Relaxed structures: ZrC on CdSe(0001)

The contact is strained to fit the semiconductor's face, in one or more orientations, and the learned potential PET-MAD chose the terminations. DFT then relaxed each cell, with the semiconductor's middle held.

A periodic cell with two interfaces (C28Cd27Se33Zr35), relaxed in r2SCAN:
123
Lattice="8.6923 0 0 -4.3461 7.5277 0 -2.8472 2.6075 38.9205" pbc="T T T"
Se 0 2.509 1.332
Se 4.346 2.509 1.332
Se -2.173 6.273 1.332
Se 2.173 6.273 1.332
Cd -2.173 3.764 2.212
Cd 2.173 3.764 2.212
Cd -4.346 7.528 2.212
Cd 0 7.528 2.212
Se -2.173 3.764 4.877
Se 2.173 3.764 4.877
Se -4.346 7.528 4.877
Se 0 7.528 4.877
Cd 0 2.509 5.757
Cd 4.346 2.509 5.757
Cd -2.173 6.273 5.757
Cd 2.173 6.273 5.757
Se 0.005 2.506 8.393
Se 4.247 2.524 8.442
Se -2.139 6.165 8.443
Se 2.246 6.344 8.443
Cd 0.003 7.519 9.184
Cd -2.214 3.652 9.31
Cd 2.117 3.846 9.313
Cd -4.231 7.536 9.299
Se 4.351 4.996 11.842
Se -1.977 2.764 11.868
Se 1.221 4.102 11.864
Se 0.01 7.533 11.851
Se -3.567 8.17 11.861
Zr 0.005 2.501 13.745
Zr 5.588 1.398 13.843
Zr 3.079 3.635 13.805
Zr -2.517 4.597 13.809
Zr 0.602 5.744 13.842
Zr 3.791 6.803 13.799
Zr -1.829 7.886 13.833
C 7.444 1.076 14.983
C 1.87 2.125 14.981
C 4.998 3.234 14.986
C -0.602 4.299 14.989
C 2.487 5.338 14.985
C -3.125 6.465 14.98
C 0.004 7.517 15.083
Zr 3.717 1.779 16.492
Zr -1.848 2.854 16.48
Zr 1.239 3.939 16.482
Zr 4.345 5.01 16.505
Zr -1.228 6.082 16.492
Zr 1.869 7.172 16.491
Zr -3.716 8.243 16.479
C 5.594 1.424 17.795
C 0.002 2.501 17.779
C 3.11 3.58 17.785
C -2.485 4.649 17.784
C 0.62 5.725 17.795
C 3.733 6.796 17.786
C -1.862 7.882 17.794
Zr 1.865 2.145 19.163
Zr 4.973 3.21 19.158
Zr -0.616 4.291 19.163
Zr 2.483 5.37 19.169
Zr -3.098 6.443 19.161
Zr 0.005 7.52 19.167
Zr -5.581 8.594 19.163
C -1.858 2.858 20.547
C 1.244 3.931 20.541
C -1.241 6.085 20.545
C 1.865 7.162 20.541
C -3.723 8.233 20.544
C 3.726 1.783 20.55
C 4.343 5.007 20.551
Zr 0.003 2.506 21.843
Zr 3.115 3.569 21.841
Zr -2.478 4.637 21.838
Zr 0.615 5.725 21.843
Zr 3.729 6.802 21.83
Zr -1.856 7.879 21.838
Zr 1.241 8.947 21.851
C 1.853 2.149 23.341
C 4.987 3.221 23.349
C -0.636 4.295 23.318
C 2.484 5.332 23.317
C -3.096 6.464 23.322
C 0.021 7.536 23.332
C -5.607 8.571 23.32
Zr 1.254 3.962 24.503
Zr 4.352 4.982 24.515
Zr -1.272 6.081 24.501
Zr 1.874 7.17 24.503
Zr -3.72 8.234 24.496
Zr 3.722 1.771 24.58
Zr -1.851 2.853 24.559
Se 3.002 3.775 26.506
Se -2.413 4.617 26.478
Se -1.98 7.907 26.483
Se 1.356 8.794 26.49
Cd 3.838 6.673 27.037
Cd 0.296 2.547 27.121
Cd 0.308 5.967 27.103
Se 1.334 2.546 29.612
Se 5.768 2.691 29.56
Se -0.539 6.365 29.607
Se 3.704 6.418 29.639
Cd -0.665 8.937 30.438
Cd 1.56 5.037 30.512
Cd -2.77 5.109 30.473
Cd -5.247 8.941 30.548
Se -2.847 5.117 33.164
Se 1.499 5.117 33.164
Se -5.02 8.881 33.164
Se -0.674 8.881 33.164
Cd 1.499 2.607 34.044
Cd 5.845 2.607 34.044
Cd -0.674 6.371 34.044
Cd 3.672 6.371 34.044
Se 1.499 2.607 36.708
Se 5.845 2.607 36.708
Se -0.674 6.371 36.708
Se 3.672 6.371 36.708
Cd -2.847 5.117 37.588
Cd 1.499 5.117 37.588
Cd -5.02 8.881 37.588
Cd -0.674 8.881 37.588
